Relaxed surfaces of Cd2SeS (I-42d)

Miller indices refer to the conventional cell with roughly a = 5.9 Å, c = 11.9 Å. A slab's termination, or an adsorbate's site, needn't be the most stable one. Unless it was free, the lattice is the bulk crystal's, which may come from another functional.

A (110) slab (12 Cd, 6 S and 6 Se atoms), relaxed in r2SCAN+rVV10:
24
Lattice="7.2576 0 0 -2.4116 6.8453 0 0 0 24.9857" pbc="T T F"
Se 1.269 6.822 6.905
S -1.199 3.414 7.017
Cd 3.917 2.411 7.709
Cd -0.952 5.775 7.66
Cd -0.034 2.665 9.104
Cd 2.286 6.012 9.182
S 2.36 3.468 9.339
Se 7.178 0.052 9.404
S 3.568 0.036 11.33
Cd 3.508 2.576 11.446
Se 5.997 3.461 11.36
Cd -1.24 6.088 11.608
Cd 2.389 6.088 13.378
Cd -0.121 2.576 13.539
Se 2.368 3.461 13.626
S 7.197 0.036 13.656
Se 3.549 0.052 15.581
S 5.989 3.468 15.646
Cd -1.343 6.012 15.804
Cd 3.595 2.665 15.882
Cd 0.288 2.411 17.277
Cd 2.677 5.775 17.326
S 2.43 3.414 17.969
Se -2.36 6.822 18.08

A (102) slab (20 Cd, 10 S and 10 Se atoms), relaxed in r2SCAN+rVV10:
40
Lattice="5.9305 0 0 0 16.7641 0 0 0 22.8839" pbc="T T F"
Se 0.024 12.548 6.907
Se 0.064 16.746 6.918
S 0.062 4.212 7.094
S 0.021 8.401 7.082
Cd 4.785 2.136 7.613
Cd 4.684 14.659 7.65
Cd 4.828 6.296 7.658
Cd 4.72 10.439 7.699
Cd 1.387 12.57 9.15
Cd 1.338 8.452 9.22
Cd 1.323 16.69 9.224
Se 2.86 2.077 9.336
Cd 1.275 4.189 9.297
Se 2.858 6.299 9.339
S 2.848 10.491 9.328
S 2.85 14.652 9.32
Cd 4.439 2.091 11.442
Cd 4.241 10.473 11.442
Se 5.867 12.562 11.393
Cd 4.337 14.72 11.378
S 5.873 16.753 11.393
S 5.873 4.192 11.491
Cd 4.337 6.225 11.506
Se 5.867 8.383 11.491
Se 2.86 2.104 13.548
Se 2.858 14.647 13.545
S 2.85 6.293 13.564
S 2.848 10.454 13.556
Cd 1.275 16.756 13.587
Cd 1.323 4.256 13.66
Cd 1.387 8.375 13.734
Cd 1.338 12.493 13.664
Cd 4.684 6.286 15.234
Cd 4.72 10.506 15.185
Cd 4.828 14.65 15.226
Cd 4.785 2.045 15.271
S 0.021 12.545 15.802
S 0.062 16.733 15.79
Se 0.064 4.199 15.966
Se 0.024 8.398 15.977

A (001) slab (12 Cd, 6 S and 6 Se atoms), relaxed in r2SCAN+rVV10:
24
Lattice="5.9305 0 0 0 5.9305 0 0 0 32.1505" pbc="T T F"
Cd 1.462 4.389 8.271
Se 5.709 0.224 8.402
S 3.148 2.784 8.523
Cd 1.55 1.447 10.015
Cd 4.407 4.449 10.017
S 2.953 5.899 11.534
Se 0.033 2.977 11.555
Cd 4.435 1.396 13.017
Cd 1.5 4.533 13.093
S 5.921 0.012 14.555
Se 2.981 2.951 14.576
Cd 1.385 1.483 16.075
Cd 4.55 4.448 16.075
Se 2.981 0.014 17.574
S 5.921 2.954 17.596
Cd 4.435 1.57 19.134
Cd 1.5 4.363 19.058
S 2.953 2.997 20.616
Se 0.033 5.919 20.595
Cd 1.55 1.518 22.136
Cd 4.407 4.446 22.134
S 3.148 0.181 23.627
Se 5.709 2.741 23.748
Cd 1.462 4.506 23.879

A (103) slab (32 Cd, 16 S and 16 Se atoms), relaxed in r2SCAN+rVV10 with the first 22 atoms held:
64
Lattice="11.0912 0 0 3.1711 11.4293 0 0 0 27.5278" pbc="T T F"
Cd 7.049 2.66 11.757
Cd 8.634 8.375 11.757
Se 8.702 0.663 12.12
Se 10.287 6.378 12.12
Cd 11.101 1.625 12.531
Cd 12.687 7.34 12.531
Se 3.156 5.279 12.942
Se 4.742 10.994 12.942
Cd 4.016 0.424 13.305
Cd 5.602 6.139 13.305
S 7.116 4.18 13.764
S 8.702 9.895 13.764
Cd 9.47 4.976 14.175
Cd 11.055 10.691 14.175
S 11.076 3.081 14.586
S 12.662 8.796 14.586
Cd 2.292 3.98 15.044
Cd 3.878 9.695 15.044
Se 3.945 1.983 15.407
Se 5.531 7.697 15.407
Cd 6.345 2.945 15.818
Cd 7.93 8.66 15.818
S 5.311 1.828 6.962
S 9.432 0.3 7.819
Cd 7.501 1.807 7.828
S 11.191 5.985 7.861
Se 3.937 4.803 8.504
Cd 10.123 7.953 8.519
Se 5.441 10.595 8.507
Cd 4.381 0.651 8.84
Cd 0.481 0.966 8.821
Cd 2.286 6.667 8.946
Se 7.953 3.886 9.565
Cd 6.044 5.623 9.649
Se 9.29 9.926 9.693
Cd 11.877 10.627 9.937
Cd 10.376 4.776 9.974
S 0.827 2.837 10.453
S 13.415 8.626 10.466
Cd 4.765 9.5 10.748
Cd 3.233 3.665 10.8
S 4.751 1.694 11.242
S 6.294 7.493 11.269
Se 7.9 0.841 16.279
Se 9.464 6.564 16.29
Cd 10.339 1.745 16.693
Cd 11.876 7.593 16.7
S 2.375 5.578 17.016
S 4.011 11.163 17.118
Cd 3.187 0.73 17.594
Cd 4.742 6.315 17.55
S 8.139 10.278 17.795
S 6.274 4.354 17.943
Cd 8.735 4.71 17.974
Cd 1.623 3.857 18.632
Cd 3.045 9.502 18.72
Cd 10.632 11.134 18.72
Se 10.313 3.038 19.003
Se 11.733 8.778 19.006
Cd 6.577 9.021 19.014
Cd 5.621 2.47 19.639
Se 3.086 2.096 19.808
Se 4.671 7.74 19.833
S 7.416 1.244 20.564

A (103) slab (32 Cd, 16 S and 16 Se atoms), relaxed in r2SCAN+rVV10:
64
Lattice="5.9305 0 0 0 21.375 0 0 0 27.5278" pbc="T T F"
S 5.902 19.537 7.204
S 3.079 9.103 7.54
Se 0.117 2.414 7.995
Se 3.084 13.253 8.082
Cd 4.873 0.017 8.228
Cd 1.479 7.561 8.263
Cd 1.877 11.104 8.549
Se 3.232 17.249 8.779
Cd 1.512 19.207 9.03
Cd 1.784 15.233 9.247
Cd 4.521 3.761 9.383
Se 5.598 6.357 9.392
Cd 4.359 8.721 9.733
S 2.929 21.315 9.858
S 5.917 10.662 10.11
Cd 1.436 1.9 10.226
Cd 4.481 12.825 10.25
S 5.892 14.81 10.889
S 2.766 4.017 11.023
Cd 4.381 16.943 11.065
Cd 1.341 6.074 11.506
Se 0.083 18.954 11.456
Se 2.849 8.203 11.805
Cd 4.272 20.85 11.93
Cd 1.313 10.322 12.299
Se 5.773 1.652 12.354
Se 2.992 12.335 12.435
Cd 1.429 14.425 12.917
Cd 4.306 3.711 13.095
S 2.941 16.451 13.186
S 5.814 5.712 13.493
Cd 1.46 18.47 13.588
Cd 4.425 7.806 13.939
S 2.849 20.564 14.035
S 5.906 9.825 14.342
Cd 1.341 1.19 14.433
Cd 4.395 11.851 14.611
Se 0.026 13.941 15.093
Se 2.808 3.249 15.174
Cd 4.278 15.955 15.229
Cd 1.306 5.427 15.598
Se 5.814 18.073 15.723
Cd 4.306 20.203 16.021
Se 3.049 7.322 16.072
S 5.732 0.884 16.504
Cd 1.416 9.333 16.463
S 2.927 11.467 16.639
Cd 4.401 3.001 17.302
Cd 1.515 13.451 17.277
S 2.952 15.614 17.418
S 5.894 4.961 17.669
Cd 1.394 17.556 17.795
Cd 1.556 1.14 18.145
Se 2.633 19.919 18.136
Cd 4.749 11.043 18.281
Cd 4.478 7.07 18.498
Se 0.266 9.027 18.749
Cd 4.843 15.173 18.978
Cd 1.908 4.884 19.3
Cd 4.444 18.715 19.265
Se 0.119 13.024 19.446
Se 3.082 2.488 19.532
S 0.113 17.173 19.988
S 2.937 6.739 20.324

A (110) slab (20 Cd, 10 S and 10 Se atoms), relaxed in r2SCAN+rVV10 with the first 16 atoms held:
40
Lattice="7.2576 0 0 -2.4116 6.8453 0 0 0 33.3727" pbc="T T F"
S 0 0 13.541
Se 2.423 3.423 13.541
Cd 2.461 6.039 13.48
Cd -0.032 2.517 13.602
Se 3.629 0 15.638
S -1.206 3.423 15.638
Cd -1.238 5.94 15.577
Cd 3.667 2.617 15.699
Se 0 0 17.735
Cd 0.038 2.617 17.674
S 2.423 3.423 17.735
Cd 2.391 5.94 17.796
S 3.629 0 19.831
Cd 3.596 2.517 19.771
Se -1.206 3.423 19.831
Cd -1.168 6.039 19.892
Se 1.368 6.75 6.915
S -1.112 3.344 7.003
Cd -0.874 5.713 7.61
Cd 3.99 2.356 7.67
Cd 0.041 2.614 9.105
Cd 2.356 5.96 9.217
S 2.44 3.413 9.307
Se 4.846 6.839 9.347
Cd 3.609 2.512 11.385
Se -1.161 3.388 11.375
S 1.254 6.819 11.375
Cd -1.147 6.018 11.518
Cd 2.482 6.018 21.855
Cd -0.02 2.512 21.988
Se 2.468 3.388 21.997
S -2.374 6.819 21.997
Se 1.217 6.839 24.026
S -1.188 3.413 24.066
Cd -1.273 5.96 24.156
Cd 3.67 2.614 24.267
Cd 0.361 2.356 25.703
Cd 2.755 5.713 25.763
S 2.516 3.344 26.37
Se -2.261 6.75 26.457

A (102) slab (32 Cd, 16 S and 16 Se atoms), relaxed in r2SCAN+rVV10 with the first 18 atoms held:
64
Lattice="5.9305 0 0 0 16.7641 0 0 0 29.1705" pbc="T T F"
Cd 4.448 6.221 11.503
Se 2.965 2.088 13.537
Cd 1.483 4.245 13.477
S 2.965 6.279 13.537
Cd 1.569 8.375 13.537
S 2.965 10.47 13.537
Se 2.965 14.661 13.537
Cd 1.396 16.757 13.537
Cd 1.483 12.505 13.598
Se 0 4.181 15.633
Cd 4.362 6.277 15.633
Se 0 8.372 15.633
Cd 4.448 10.529 15.572
S 0 12.563 15.633
Cd 4.534 14.659 15.633
S 0 16.754 15.633
Cd 4.448 2.025 15.694
Cd 1.483 0.049 17.668
Se 0.141 12.552 6.892
Se 0.177 16.745 6.901
S 0.149 4.208 7.022
S 0.119 8.405 7.015
Cd 4.891 2.133 7.598
Cd 4.939 6.298 7.625
Cd 4.836 10.441 7.684
Cd 4.804 14.66 7.65
Cd 1.469 8.456 9.128
Cd 1.518 12.573 9.122
Cd 1.4 4.189 9.199
Cd 1.447 16.692 9.195
Se 2.979 2.078 9.336
Se 2.976 6.299 9.314
S 2.972 10.494 9.323
S 2.973 14.655 9.324
S 0.042 4.19 11.383
Se 0.038 8.378 11.384
Cd 4.379 10.485 11.445
Se 0.056 12.571 11.364
Cd 4.461 14.723 11.388
S 0.057 16.75 11.365
Cd 4.564 2.081 11.453
Cd 1.599 4.188 17.717
Cd 1.414 12.549 17.725
S 3.007 2.08 17.788
S 3.023 6.283 17.805
Cd 1.495 8.31 17.782
Se 3.021 10.462 17.807
Se 3.003 14.655 17.787
Se 0.013 4.191 19.835
S 0.007 8.378 19.847
S 0.006 12.54 19.848
Se 0.01 16.734 19.857
Cd 4.365 2.08 19.971
Cd 4.413 6.341 19.975
Cd 4.483 10.46 20.048
Cd 4.434 14.577 20.042
Cd 1.838 8.373 21.52
Cd 1.871 12.593 21.486
Cd 1.974 16.736 21.545
Cd 1.926 4.137 21.572
S 3.114 2.061 22.148
S 3.084 14.628 22.156
Se 3.143 6.288 22.269
Se 3.106 10.481 22.279
